Relaxed structures: P21/c Sr2B2O5(001) on P-31m BaSb2O6(10-11)

2 cells of Sr2B2O5(001) on 2 of BaSb2O6(10-11), with [010] along [1-210]; the film is strained by −0.4% and −4.5% in the plane and +2.5% along its normal. The learned potential PET-MAD placed the film on the substrate, for up to three pairs of terminations. DFT then relaxed up to 6 Å on each side of the interface, with the rest of the substrate held and the rest of the film rigid, and the same atoms of each slab alone.

The interface (32 B, 12 Ba, 152 O, 24 Sb and 32 Sr atoms), relaxed in r2SCAN+rVV10:
252
Lattice="5.3134 0 0 0 14.7421 0 0 0 57.6" pbc="T T F"
O 0.386 1.651 6.793
O 1.589 4.401 6.83
O 3.043 9.022 6.793
O 4.246 11.772 6.83
Sb 0.043 3.341 7.505
O 4.321 5.062 7.538
Sb 2.7 10.712 7.505
O 1.664 12.433 7.538
Ba 2.535 0.346 7.826
Ba 5.192 7.717 7.826
O 3.631 2.744 8.34
O 0.975 10.115 8.34
Sb 2.652 4.484 8.491
Sb 5.309 11.855 8.491
O 2.048 6.346 8.945
O 4.705 13.717 8.945
O 1.058 3.458 9.177
O 3.714 10.829 9.177
O 1.651 0.095 10.341
O 4.308 7.466 10.341
O 3.307 4.647 10.378
O 0.65 12.018 10.378
Sb 2.656 6.458 10.862
Sb 5.312 13.829 10.862
O 4.298 0.771 11.197
O 1.642 8.143 11.197
Ba 5.271 3.263 11.542
Ba 2.615 10.634 11.542
O 1.021 5.729 11.763
O 3.678 13.1 11.763
Sb 2.657 0.045 12.078
Sb 0 7.416 12.078
O 2.042 1.878 12.577
O 3.678 6.394 12.595
O 4.699 9.249 12.577
O 1.021 13.765 12.595
O 3.271 0.127 13.976
O 4.292 2.982 13.959
O 0.615 7.498 13.976
O 1.636 10.353 13.959
Sb 2.657 1.96 14.475
Sb 0 9.331 14.475
O 1.636 3.647 14.79
O 4.292 11.018 14.79
Ba 2.657 6.124 15.074
Ba 0 13.495 15.074
O 1.021 1.231 15.358
O 3.678 8.602 15.358
Sb 0 2.917 15.673
Sb 2.657 10.289 15.673
O 3.678 1.896 16.189
O 4.699 4.751 16.172
O 1.021 9.267 16.189
O 2.042 12.122 16.172
O 0.615 3 17.571
O 1.636 5.854 17.553
O 3.271 10.371 17.571
O 4.292 13.226 17.553
Sb 0 4.833 18.07
Sb 2.657 12.204 18.07
O 4.292 6.519 18.385
O 1.636 13.89 18.385
Ba 2.657 1.626 18.669
Ba 0 8.997 18.669
O 3.678 4.104 18.953
O 1.021 11.475 18.953
Sb 2.657 5.79 19.268
Sb 0 13.161 19.268
O 4.699 0.252 19.767
O 1.021 4.768 19.784
O 2.042 7.623 19.767
O 3.678 12.139 19.784
O 1.636 1.356 21.148
O 4.292 8.727 21.148
O 3.271 5.872 21.166
O 0.615 13.243 21.166
Sb 0 0.334 21.664
Sb 2.657 7.705 21.664
O 4.254 2.028 21.987
O 1.667 9.379 21.973
Ba 2.785 11.85 22.239
Ba 5.201 4.502 22.292
O 1.036 6.955 22.529
O 3.663 14.369 22.563
Sb 2.615 1.305 22.872
Sb 0.046 8.645 22.865
O 0.973 0.289 23.384
O 1.88 3.147 23.386
O 3.731 7.607 23.355
O 4.902 10.456 23.434
O 2.121 11.238 24.656
O 3.11 1.413 24.761
O 4.047 4.195 24.831
O 0.741 8.604 24.801
Sb 2.383 3.202 25.305
Sb 0.418 10.515 25.29
O 4.786 12.242 25.427
Ba 3.165 7.472 25.842
Ba 4.979 0.034 25.878
O 1.416 4.86 25.986
O 0.754 2.426 26.161
O 4.109 9.924 26.279
Sb 3.129 11.666 26.363
O 2.403 13.406 26.511
Sb 4.958 4.048 26.617
O 3.37 2.881 26.993
O 1.492 10.66 27.044
O 4.223 5.66 27.233
O 4.219 11.956 28.154
O 0.202 3.74 28.566
Sr 1.938 5.712 28.629
O 0.052 0.447 28.696
O 3.263 7.739 28.657
Sr 1.308 13.139 28.696
Sr 1.963 2.014 28.933
O 0.328 7.539 29.101
Sr 1.73 9.451 29.179
O 3.096 14.613 29.302
B 4.397 7.929 29.381
B 4.296 0.447 29.522
B 3.891 11.942 29.491
B 4.708 4.221 29.621
O 3.394 4.048 29.782
O 2.691 11.554 29.935
O 4.949 12.301 30.371
O 0.229 4.877 30.546
O 4.129 8.732 30.58
O 4.274 1.212 30.733
O 1.153 1.998 31.361
O 0.989 9.326 31.523
B 5.132 1.928 31.602
B 4.952 9.28 31.617
B 5.263 5.601 31.739
B 5.028 12.915 31.667
O 0.94 13.304 32.09
Sr 2.459 3.943 32.194
O 4.029 5.804 32.233
Sr 2.332 11.279 32.299
O 1.06 5.963 32.419
Sr 2.606 0.316 32.483
O 3.949 13.042 32.467
Sr 2.607 7.74 32.599
O 4.468 2.458 32.668
O 4.248 9.721 32.696
O 1.661 3.912 34.605
O 1.661 11.283 34.605
Sr 5.265 5.906 34.672
Sr 5.265 13.277 34.672
O 3.653 0.283 34.935
O 1.315 0.553 34.85
O 3.653 7.654 34.935
O 1.315 7.924 34.85
Sr 5.018 2.327 35.054
Sr 5.018 9.698 35.054
B 2.49 0.697 35.498
B 2.49 8.068 35.498
B 2.378 4.416 35.649
B 2.378 11.787 35.649
O 3.715 4.311 35.831
O 3.715 11.682 35.831
O 1.556 5.148 36.572
O 1.556 12.52 36.572
O 2.65 1.381 36.73
O 2.65 8.752 36.73
O 0.491 2.22 37.468
O 0.491 9.591 37.468
B 1.828 2.114 37.653
B 1.828 9.486 37.653
B 1.717 5.834 37.804
B 1.717 13.205 37.804
Sr 4.502 4.202 38.249
Sr 4.502 11.573 38.249
O 2.892 5.98 38.449
O 0.553 6.245 38.367
O 2.892 13.351 38.449
O 0.553 13.616 38.367
Sr 4.255 0.626 38.631
Sr 4.255 7.997 38.631
O 2.544 2.614 38.698
O 2.544 9.985 38.698
O 5.202 4.25 40.655
Sr 1.599 6.244 40.721
O 5.202 11.621 40.655
Sr 1.599 13.615 40.721
O 0.235 0.892 40.9
O 0.235 8.263 40.9
O 3.211 0.62 40.986
O 3.211 7.992 40.986
Sr 1.845 2.666 41.106
Sr 1.845 10.037 41.106
B 4.374 1.036 41.548
B 4.374 8.407 41.548
B 4.486 4.754 41.698
B 4.486 12.125 41.698
O 3.149 4.649 41.882
O 3.149 12.021 41.882
O 5.307 5.488 42.62
O 5.307 12.859 42.62
O 4.213 1.724 42.779
O 4.213 9.095 42.779
O 1.059 2.558 43.519
O 1.059 9.929 43.519
B 5.035 2.455 43.703
B 5.035 9.826 43.703
B 5.146 6.173 43.853
B 5.146 13.544 43.853
Sr 2.364 4.541 44.299
Sr 2.364 11.912 44.299
O 0.997 6.582 44.416
O 0.997 13.953 44.416
O 3.972 6.319 44.498
O 3.972 13.69 44.498
Sr 2.607 0.963 44.679
O 4.32 2.956 44.747
Sr 2.607 8.335 44.679
O 4.32 10.327 44.747
O 1.645 4.529 46.697
O 1.645 11.9 46.697
Sr 5.261 6.516 46.757
Sr 5.261 13.886 46.757
O 3.655 0.894 46.984
O 1.315 1.147 46.996
O 3.655 8.265 46.984
O 1.315 8.518 46.996
Sr 5.028 2.941 47.161
Sr 5.028 10.312 47.161
B 2.514 1.315 47.585
B 2.514 8.686 47.585
B 2.334 5.018 47.767
B 2.334 12.389 47.767
O 3.681 4.932 47.925
O 3.681 12.303 47.925
O 1.49 5.676 48.721
O 1.49 13.047 48.721
O 2.73 2.046 48.775
O 2.73 9.417 48.775
O 0.583 2.833 49.606
O 0.583 10.204 49.606
B 1.932 2.738 49.773
B 1.932 10.109 49.773
B 1.728 6.454 49.931
B 1.728 13.825 49.931
Sr 4.501 4.857 50.242
Sr 4.501 12.228 50.242
O 2.978 6.689 50.339
O 2.978 14.06 50.339
O 0.593 6.834 50.547
O 0.593 14.205 50.547
Sr 4.312 1.223 50.602
Sr 4.312 8.594 50.602
O 2.69 3.181 50.796
O 2.69 10.552 50.796

The strained slab of P21/c Sr2B2O5(001) alone (32 B, 80 O and 32 Sr atoms), relaxed in r2SCAN+rVV10:
144
Lattice="5.3134 0 0 0 14.7421 0 0 0 35.84" pbc="T T F"
O 0.019 3.715 6.797
O 0.019 11.086 6.797
Sr 1.641 5.676 7.013
Sr 1.641 13.047 7.013
O 3.235 0.056 7.06
O 3.235 7.427 7.06
O 0.308 0.211 7.248
O 0.308 7.582 7.248
Sr 1.833 2.035 7.355
Sr 1.833 9.406 7.355
B 4.374 0.438 7.672
B 4.374 7.809 7.672
B 4.57 4.154 7.82
B 4.57 11.525 7.82
O 3.222 4.057 7.989
O 3.222 11.428 7.989
O 0.055 4.838 8.823
O 0.055 12.209 8.823
O 4.14 1.211 8.882
O 4.14 8.582 8.882
O 1.021 1.95 9.672
O 1.021 9.321 9.672
B 4.987 1.871 9.832
B 4.987 9.242 9.832
B 5.16 5.574 10.011
B 5.16 12.944 10.011
Sr 2.362 3.946 10.438
Sr 2.362 11.317 10.438
O 3.964 5.736 10.61
O 0.993 6.001 10.599
O 3.964 13.107 10.61
O 0.993 13.372 10.599
Sr 2.599 0.37 10.841
Sr 2.599 7.741 10.841
O 4.298 2.367 10.9
O 4.298 9.739 10.9
O 1.653 3.936 12.85
O 1.653 11.307 12.85
Sr 5.257 5.93 12.916
Sr 5.257 13.301 12.916
O 1.307 0.577 13.095
O 1.307 7.948 13.095
O 3.645 0.308 13.179
O 3.645 7.679 13.179
Sr 5.009 2.351 13.299
Sr 5.009 9.722 13.299
B 2.482 0.722 13.742
B 2.482 8.093 13.742
B 2.37 4.44 13.893
B 2.369 11.811 13.893
O 3.707 4.335 14.076
O 3.707 11.707 14.076
O 1.548 5.173 14.817
O 1.548 12.544 14.817
O 2.642 1.405 14.975
O 2.642 8.776 14.975
O 0.483 2.244 15.712
O 0.483 9.616 15.712
B 1.819 2.139 15.897
B 1.819 9.51 15.897
B 1.708 5.858 16.048
B 1.708 13.229 16.048
Sr 4.494 4.226 16.493
Sr 4.494 11.597 16.493
O 0.545 6.269 16.612
O 0.545 13.64 16.612
O 2.884 6.005 16.693
O 2.884 13.376 16.693
Sr 4.247 0.65 16.875
O 2.535 2.638 16.942
Sr 4.247 8.021 16.875
O 2.535 10.009 16.942
O 5.194 4.274 18.9
O 5.194 11.645 18.9
Sr 1.59 6.268 18.966
Sr 1.59 13.639 18.966
O 0.227 0.916 19.145
O 0.227 8.287 19.145
O 3.203 0.645 19.231
O 3.203 8.016 19.231
Sr 1.837 2.69 19.35
Sr 1.837 10.061 19.35
B 4.366 1.06 19.792
B 4.366 8.431 19.792
B 4.478 4.778 19.943
B 4.478 12.149 19.943
O 3.141 4.674 20.126
O 3.141 12.045 20.126
O 5.299 5.513 20.865
O 5.299 12.884 20.865
O 4.205 1.748 21.023
O 4.205 9.119 21.023
O 1.051 2.582 21.764
O 1.051 9.953 21.764
B 5.027 2.479 21.947
B 5.027 9.85 21.947
B 5.138 6.197 22.097
B 5.138 13.568 22.097
Sr 2.356 4.566 22.543
Sr 2.356 11.937 22.543
O 3.963 6.343 22.743
O 0.989 6.607 22.66
O 3.963 13.714 22.743
O 0.989 13.978 22.66
Sr 2.599 0.988 22.924
Sr 2.599 8.359 22.924
O 4.311 2.981 22.991
O 4.311 10.352 22.991
O 1.636 4.553 24.942
O 1.636 11.924 24.942
Sr 5.253 6.54 25.001
Sr 5.253 13.911 25.001
O 3.646 0.918 25.228
O 1.307 1.171 25.24
O 3.646 8.289 25.228
O 1.307 8.542 25.24
Sr 5.02 2.965 25.406
Sr 5.02 10.336 25.406
B 2.506 1.339 25.829
B 2.506 8.71 25.829
B 2.326 5.042 26.012
B 2.326 12.413 26.012
O 3.672 4.956 26.169
O 3.672 12.327 26.169
O 2.722 2.071 27.019
O 1.481 5.701 26.965
O 2.722 9.441 27.019
O 1.481 13.072 26.965
O 0.575 2.857 27.85
O 0.575 10.229 27.85
B 1.923 2.762 28.018
B 1.923 10.133 28.018
B 1.72 6.478 28.176
B 1.72 13.849 28.176
Sr 4.493 4.881 28.486
Sr 4.493 12.253 28.486
O 2.969 6.713 28.584
O 2.969 14.084 28.584
Sr 4.304 1.247 28.847
O 0.585 6.858 28.791
Sr 4.304 8.618 28.847
O 0.585 14.229 28.791
O 2.682 3.205 29.04
O 2.682 10.576 29.04
